Relaxed surfaces of GaAlAs2 (R3m)

Miller indices refer to the conventional cell with roughly a = 4.0 Å, c = 19.6 Å. A slab's termination, or an adsorbate's site, needn't be the most stable one. Unless it was free, the lattice is the bulk crystal's, which may come from another functional.

A (11-20) slab with H added as an adsorbate (4 Al, 8 As, 4 Ga and 1 H atoms, net moment 1 μB), relaxed in r2SCAN+rVV10 with the first 8 atoms held:
17
Lattice="6.9261 0 0 -2.3102 6.5318 0 0 0 19.9401" pbc="T T F"
As 2.313 0.807 5.463
As 4.642 4.068 5.476
Al 2.533 3.107 6.198
Ga -2.095 6.375 6.181
Al 3.322 0.093 7.584
Ga 5.648 3.348 7.607
As 5.648 0.89 7.765
As 1.041 4.169 7.778
As 2.262 0.883 9.677
As 4.473 4.156 9.672
Ga 6.879 0.071 9.756
Al 2.126 3.344 9.873
Ga -0.897 3.233 11.282
As 5.515 0.904 11.598
Al 0.878 6.45 11.771
As 1.194 4.026 12.034
H 2.437 0.574 13.005

A (11-20) slab with H added as an adsorbate (4 Al, 8 As, 4 Ga and 1 H atoms, net moment 1 μB), relaxed in r2SCAN+rVV10 with the first 8 atoms held:
17
Lattice="6.9261 0 0 -2.3102 6.5318 0 0 0 19.9401" pbc="T T F"
As 2.313 0.807 5.463
As 4.642 4.068 5.476
Al 2.533 3.107 6.198
Ga -2.095 6.375 6.181
Al 3.322 0.093 7.584
Ga 5.648 3.348 7.607
As 5.648 0.89 7.765
As 1.041 4.169 7.778
As 2.187 0.911 9.662
As 4.531 4.097 9.685
Ga 6.836 0.014 9.756
Al 2.165 3.39 9.872
Al 1.276 6.284 11.255
As 5.603 1.03 11.595
Ga -1.163 3.545 11.767
As 1.214 4.047 12.027
H 4.895 3.979 12.982

A (11-20) slab with H added as an adsorbate (4 Al, 8 As, 4 Ga and 1 H atoms, net moment 1 μB), relaxed in r2SCAN+rVV10 with the first 8 atoms held:
17
Lattice="6.9261 0 0 -2.3102 6.5318 0 0 0 19.9401" pbc="T T F"
As 2.313 0.807 5.463
As 4.642 4.068 5.476
Al 2.533 3.107 6.198
Ga -2.095 6.375 6.181
Al 3.322 0.093 7.584
Ga 5.648 3.348 7.607
As 5.648 0.89 7.765
As 1.041 4.169 7.778
Ga 6.841 0.001 9.726
As 2.195 0.907 9.674
As 4.532 4.095 9.7
Al 2.163 3.391 9.876
Al 1.282 6.271 11.258
As 5.625 1.01 11.629
Ga -1.162 3.534 11.784
As 1.24 4.05 12.058
H 6.281 0.314 12.797

A (11-20) slab with H added as an adsorbate (4 Al, 8 As, 4 Ga and 1 H atoms, net moment 0.7 μB), relaxed in r2SCAN+rVV10 with the first 8 atoms held:
17
Lattice="6.9261 0 0 -2.3102 6.5318 0 0 0 19.9401" pbc="T T F"
As 2.313 0.807 5.463
As 4.642 4.068 5.476
Al 2.533 3.107 6.198
Ga -2.095 6.375 6.181
Al 3.322 0.093 7.584
Ga 5.648 3.348 7.607
As 5.648 0.89 7.765
As 1.041 4.169 7.778
As 2.27 1.042 9.657
As 4.59 4.182 9.698
Ga -0.021 0.147 9.829
H 2.274 5.488 9.82
Al 2.168 3.625 9.945
Al 1.47 6.283 11.061
Ga -0.88 3.1 11.305
As 5.819 0.808 11.931
As 1.099 4.099 12.137

A (11-20) slab with H added as an adsorbate (4 Al, 8 As, 4 Ga and 1 H atoms, net moment 0.1 μB), relaxed in r2SCAN+rVV10 with the first 8 atoms held:
17
Lattice="6.9261 0 0 -2.3102 6.5318 0 0 0 19.9401" pbc="T T F"
As 2.313 0.807 5.463
As 4.642 4.068 5.476
Al 2.533 3.107 6.198
Ga -2.095 6.375 6.181
Al 3.322 0.093 7.584
Ga 5.648 3.348 7.607
As 5.648 0.89 7.765
As 1.041 4.169 7.778
As 2.131 0.828 9.659
As 4.532 4.09 9.706
Ga 6.628 0.013 9.839
Al 2.189 3.289 9.862
Al 1.594 6.118 10.753
Ga -0.751 3.23 11.24
H 4.381 1.016 12
As 1.311 4.092 12.038
As 5.957 0.951 12.093

A (11-20) slab (4 Al, 8 As and 4 Ga atoms), relaxed in r2SCAN+rVV10 with the first 8 atoms held:
16
Lattice="6.9261 0 0 -2.3102 6.5318 0 0 0 19.9401" pbc="T T F"
As 2.313 0.807 5.463
As 4.642 4.068 5.476
Al 2.533 3.107 6.198
Ga -2.095 6.375 6.181
Al 3.322 0.093 7.584
Ga 5.648 3.348 7.607
As 5.648 0.89 7.765
As 1.041 4.169 7.778
As 2.197 0.902 9.662
As 4.494 4.156 9.673
Ga 6.804 0.082 9.832
Al 2.169 3.358 9.854
Al 1.374 6.368 11.241
Ga -0.941 3.105 11.257
As 5.794 0.799 11.962
As 1.158 4.069 11.976
